Relaxed structures from a DFT study of HCl adsorbed on Ni/Si-terminated NiSi(111)

They can include metastable forms and reference structures, such as a clean host or a free molecule. Learned potentials proposed many of the starting structures, and made any amorphous part.

A slab (ClHNi42Si48), relaxed in rev-vdW-DF2 with the first 51 atoms held:
92
Lattice="12.2077 0 0 -3.6401 9.4845 0 0 0 25" pbc="T T F"
Si 10.925 0.632 6
Si 5.643 3.794 6
Si 0.36 6.955 6
Ni 10.224 2.833 6.214
Ni 4.942 5.995 6.214
Ni -0.341 9.156 6.214
Si 5.426 0.475 6.349
Si 0.144 3.637 6.349
Si 7.069 6.798 6.349
Si 1.746 1.488 6.425
Si 8.671 4.65 6.425
Si 3.389 7.811 6.425
Ni 3.874 2.291 6.56
Ni -1.409 5.453 6.56
Ni 5.516 8.614 6.56
Si 8.455 1.331 6.774
Si 3.172 4.492 6.774
Si -2.11 7.654 6.774
Ni 6.365 2.25 7.511
Ni 1.083 5.412 7.511
Ni 8.008 8.573 7.511
Ni -0.119 1.743 7.78
Ni 6.806 4.905 7.78
Ni 1.523 8.066 7.78
Si 9.998 2.662 8.517
Si 4.716 5.824 8.517
Si -0.567 8.985 8.517
Ni 2.372 1.702 8.731
Ni 9.297 4.863 8.731
Ni 4.015 8.025 8.731
Si 6.102 0.357 8.942
Si 4.499 2.505 8.866
Si 0.82 3.518 8.942
Si -0.783 5.667 8.866
Si 7.745 6.68 8.942
Si 6.142 8.828 8.866
Ni 8.229 1.16 9.077
Ni 2.947 4.321 9.077
Ni -2.336 7.483 9.077
Si 0.603 0.2 9.291
Si 7.528 3.361 9.291
Si 2.246 6.522 9.291
Ni 10.721 1.119 10.028
Ni 5.438 4.28 10.028
Ni 0.156 7.441 10.028
Ni 4.236 0.612 10.296
Ni -1.046 3.773 10.296
Ni 5.879 6.934 10.296
Si 2.147 1.531 11.033
Si 9.072 4.692 11.033
Si 3.789 7.854 11.033
Ni 6.721 0.558 11.235
Ni 1.442 3.717 11.219
Ni 8.366 6.877 11.228
Si 8.86 1.343 11.415
Si 3.578 4.507 11.411
Si -1.703 7.665 11.418
Si 5.172 2.371 11.479
Si -0.112 5.526 11.491
Si 6.812 8.687 11.487
Ni 0.379 0.005 11.572
Ni 7.308 3.166 11.574
Ni 2.023 6.326 11.572
Si -0.317 2.226 11.796
Si 6.605 5.386 11.795
Si 1.325 8.546 11.794
Ni 9.77 3.137 12.542
Ni 4.478 6.299 12.546
Ni -0.808 9.462 12.553
Ni 3.288 2.62 12.844
Ni -1.998 5.774 12.861
Ni 4.929 8.939 12.859
Si 6.558 0.28 13.644
Si 1.277 3.469 13.616
Si 8.194 6.613 13.635
Ni 5.725 2.523 13.709
Ni 0.434 5.692 13.721
Ni 7.351 8.847 13.718
Si 0.915 0.01 13.927
Si 7.86 3.203 13.936
Si 2.569 6.369 13.935
Si 9.505 1.248 14.032
Ni -0.484 1.863 13.997
Si 4.211 4.399 14.034
Ni 6.423 5.023 13.986
Si -1.071 7.562 14.039
Ni 1.135 8.192 13.988
Si 4.202 0.917 14.205
Si -1.081 4.066 14.242
Si 5.836 7.226 14.237
H 1.383 1.788 15.95
Cl 2.31 1.74 16.888

A slab (ClHNi42Si48), relaxed in rev-vdW-DF2 with the first 51 atoms held:
92
Lattice="12.2077 0 0 -3.6401 9.4845 0 0 0 25" pbc="T T F"
Si 10.925 0.632 6
Si 5.643 3.794 6
Si 0.36 6.955 6
Ni 10.224 2.833 6.214
Ni 4.942 5.995 6.214
Ni -0.341 9.156 6.214
Si 5.426 0.475 6.349
Si 0.144 3.637 6.349
Si 7.069 6.798 6.349
Si 1.746 1.488 6.425
Si 8.671 4.65 6.425
Si 3.389 7.811 6.425
Ni 3.874 2.291 6.56
Ni -1.409 5.453 6.56
Ni 5.516 8.614 6.56
Si 8.455 1.331 6.774
Si 3.172 4.492 6.774
Si -2.11 7.654 6.774
Ni 6.365 2.25 7.511
Ni 1.083 5.412 7.511
Ni 8.008 8.573 7.511
Ni -0.119 1.743 7.78
Ni 6.806 4.905 7.78
Ni 1.523 8.066 7.78
Si 9.998 2.662 8.517
Si 4.716 5.824 8.517
Si -0.567 8.985 8.517
Ni 2.372 1.702 8.731
Ni 9.297 4.863 8.731
Ni 4.015 8.025 8.731
Si 6.102 0.357 8.942
Si 4.499 2.505 8.866
Si 0.82 3.518 8.942
Si -0.783 5.667 8.866
Si 7.745 6.68 8.942
Si 6.142 8.828 8.866
Ni 8.229 1.16 9.077
Ni 2.947 4.321 9.077
Ni -2.336 7.483 9.077
Si 0.603 0.2 9.291
Si 7.528 3.361 9.291
Si 2.246 6.522 9.291
Ni 10.721 1.119 10.028
Ni 5.438 4.28 10.028
Ni 0.156 7.441 10.028
Ni 4.236 0.612 10.296
Ni -1.046 3.773 10.296
Ni 5.879 6.934 10.296
Si 2.147 1.531 11.033
Si 9.072 4.692 11.033
Si 3.789 7.854 11.033
Ni 6.724 0.554 11.229
Ni 1.439 3.719 11.235
Ni 8.368 6.878 11.219
Si 8.862 1.341 11.418
Si 3.578 4.505 11.415
Si -1.704 7.669 11.411
Si 5.169 2.364 11.487
Si -0.111 5.532 11.479
Si 6.813 8.688 11.491
Ni 0.38 0.003 11.572
Ni 7.304 3.166 11.572
Ni 2.025 6.328 11.574
Si -0.318 2.223 11.794
Si 6.609 5.388 11.796
Si 1.323 8.548 11.795
Ni 4.487 6.299 12.542
Ni -0.805 9.46 12.547
Ni 9.757 3.139 12.553
Ni -1.995 5.781 12.843
Ni 3.287 2.616 12.859
Ni 4.927 8.936 12.861
Si 6.551 0.29 13.635
Si 1.275 3.441 13.644
Si 8.202 6.631 13.615
Ni 5.708 2.523 13.718
Ni 0.443 5.684 13.709
Ni 7.359 8.853 13.721
Si 0.926 0.046 13.935
Si 7.84 3.17 13.927
Si 2.578 6.364 13.936
Si 9.494 1.239 14.04
Ni -0.507 1.869 13.988
Si 4.222 4.41 14.031
Ni 6.441 5.024 13.996
Si -1.072 7.56 14.034
Ni 1.14 8.184 13.986
Si 4.193 0.903 14.237
Si -1.081 4.078 14.204
Si 5.844 7.227 14.242
H 8.304 4.947 15.936
Cl 9.227 4.907 16.879

A slab (ClHNi42Si48), relaxed in rev-vdW-DF2 with the first 51 atoms held:
92
Lattice="12.2077 0 0 -3.6401 9.4845 0 0 0 25" pbc="T T F"
Si 10.925 0.632 6
Si 5.643 3.794 6
Si 0.36 6.955 6
Ni 10.224 2.833 6.214
Ni 4.942 5.995 6.214
Ni -0.341 9.156 6.214
Si 5.426 0.475 6.349
Si 0.144 3.637 6.349
Si 7.069 6.798 6.349
Si 1.746 1.488 6.425
Si 8.671 4.65 6.425
Si 3.389 7.811 6.425
Ni 3.874 2.291 6.56
Ni -1.409 5.453 6.56
Ni 5.516 8.614 6.56
Si 8.455 1.331 6.774
Si 3.172 4.492 6.774
Si -2.11 7.654 6.774
Ni 6.365 2.25 7.511
Ni 1.083 5.412 7.511
Ni 8.008 8.573 7.511
Ni -0.119 1.743 7.78
Ni 6.806 4.905 7.78
Ni 1.523 8.066 7.78
Si 9.998 2.662 8.517
Si 4.716 5.824 8.517
Si -0.567 8.985 8.517
Ni 2.372 1.702 8.731
Ni 9.297 4.863 8.731
Ni 4.015 8.025 8.731
Si 6.102 0.357 8.942
Si 4.499 2.505 8.866
Si 0.82 3.518 8.942
Si -0.783 5.667 8.866
Si 7.745 6.68 8.942
Si 6.142 8.828 8.866
Ni 8.229 1.16 9.077
Ni 2.947 4.321 9.077
Ni -2.336 7.483 9.077
Si 0.603 0.2 9.291
Si 7.528 3.361 9.291
Si 2.246 6.522 9.291
Ni 10.721 1.119 10.028
Ni 5.438 4.28 10.028
Ni 0.156 7.441 10.028
Ni 4.236 0.612 10.296
Ni -1.046 3.773 10.296
Ni 5.879 6.934 10.296
Si 2.147 1.531 11.033
Si 9.072 4.692 11.033
Si 3.789 7.854 11.033
Ni 6.724 0.555 11.227
Ni 1.441 3.716 11.229
Ni 8.366 6.878 11.229
Si 8.86 1.344 11.411
Si 3.578 4.504 11.414
Si -1.705 7.665 11.415
Si 5.171 2.365 11.489
Si -0.112 5.527 11.49
Si 6.812 8.689 11.484
Ni 0.381 0.004 11.571
Ni 7.306 3.165 11.573
Ni 2.024 6.326 11.572
Si -0.318 2.224 11.795
Si 6.608 5.386 11.795
Si 1.326 8.547 11.794
Ni 9.764 3.139 12.544
Ni 4.481 6.3 12.544
Ni -0.799 9.461 12.542
Ni 3.285 2.616 12.859
Ni -1.998 5.777 12.86
Ni 4.928 8.939 12.858
Si 6.555 0.292 13.635
Si 1.271 3.451 13.636
Si 8.199 6.615 13.639
Ni 5.719 2.529 13.717
Ni 0.436 5.688 13.718
Ni 7.366 8.852 13.71
Si 0.934 0.046 13.927
Si 7.852 3.208 13.937
Si 2.57 6.364 13.935
Si 9.489 1.247 14.022
Ni -0.505 1.863 13.991
Si 4.213 4.406 14.032
Ni 6.422 5.03 13.987
Si -1.07 7.567 14.033
Ni 1.141 8.189 13.986
Si 4.201 0.909 14.232
Si -1.083 4.069 14.234
Si 5.845 7.234 14.228
H 11.16 0.175 16.27
Cl 7.412 9.218 17.497

A slab (ClHNi42Si48), relaxed in rev-vdW-DF2 with the first 51 atoms held:
92
Lattice="12.2077 0 0 -3.6401 9.4845 0 0 0 25" pbc="T T F"
Si 10.925 0.632 6
Si 5.643 3.794 6
Si 0.36 6.955 6
Ni 10.224 2.833 6.214
Ni 4.942 5.995 6.214
Ni -0.341 9.156 6.214
Si 5.426 0.475 6.349
Si 0.144 3.637 6.349
Si 7.069 6.798 6.349
Si 1.746 1.488 6.425
Si 8.671 4.65 6.425
Si 3.389 7.811 6.425
Ni 3.874 2.291 6.56
Ni -1.409 5.453 6.56
Ni 5.516 8.614 6.56
Si 8.455 1.331 6.774
Si 3.172 4.492 6.774
Si -2.11 7.654 6.774
Ni 6.365 2.25 7.511
Ni 1.083 5.412 7.511
Ni 8.008 8.573 7.511
Ni -0.119 1.743 7.78
Ni 6.806 4.905 7.78
Ni 1.523 8.066 7.78
Si 9.998 2.662 8.517
Si 4.716 5.824 8.517
Si -0.567 8.985 8.517
Ni 2.372 1.702 8.731
Ni 9.297 4.863 8.731
Ni 4.015 8.025 8.731
Si 6.102 0.357 8.942
Si 4.499 2.505 8.866
Si 0.82 3.518 8.942
Si -0.783 5.667 8.866
Si 7.745 6.68 8.942
Si 6.142 8.828 8.866
Ni 8.229 1.16 9.077
Ni 2.947 4.321 9.077
Ni -2.336 7.483 9.077
Si 0.603 0.2 9.291
Si 7.528 3.361 9.291
Si 2.246 6.522 9.291
Ni 10.721 1.119 10.028
Ni 5.438 4.28 10.028
Ni 0.156 7.441 10.028
Ni 4.236 0.612 10.296
Ni -1.046 3.773 10.296
Ni 5.879 6.934 10.296
Si 2.147 1.531 11.033
Si 9.072 4.692 11.033
Si 3.789 7.854 11.033
Ni 6.723 0.554 11.228
Ni 1.441 3.716 11.226
Ni 8.367 6.878 11.227
Si 8.86 1.343 11.414
Si 3.578 4.506 11.413
Si -1.704 7.667 11.414
Si 5.17 2.365 11.49
Si -0.112 5.526 11.491
Si 6.813 8.688 11.49
Ni 0.381 0.004 11.573
Ni 7.306 3.165 11.572
Ni 2.022 6.327 11.571
Si -0.32 2.224 11.792
Si 6.607 5.386 11.794
Si 1.323 8.548 11.796
Ni 9.762 3.139 12.545
Ni 4.483 6.302 12.543
Ni -0.803 9.462 12.548
Ni 3.284 2.619 12.858
Ni -1.996 5.777 12.858
Ni 4.926 8.939 12.858
Si 6.552 0.295 13.635
Si 1.269 3.448 13.63
Si 8.197 6.616 13.633
Ni 5.717 2.531 13.718
Ni 0.439 5.689 13.731
Ni 7.36 8.853 13.717
Si 0.927 0.044 13.939
Si 7.852 3.207 13.936
Si 2.574 6.378 13.924
Si 9.493 1.244 14.031
Ni -0.504 1.867 13.984
Si 4.209 4.408 14.033
Ni 6.422 5.03 13.986
Si -1.072 7.566 14.031
Ni 1.138 8.194 13.989
Si 4.197 0.915 14.234
Si -1.087 4.071 14.235
Si 5.843 7.234 14.233
H 1.199 5.071 16.167
Cl 1.634 4.592 17.305
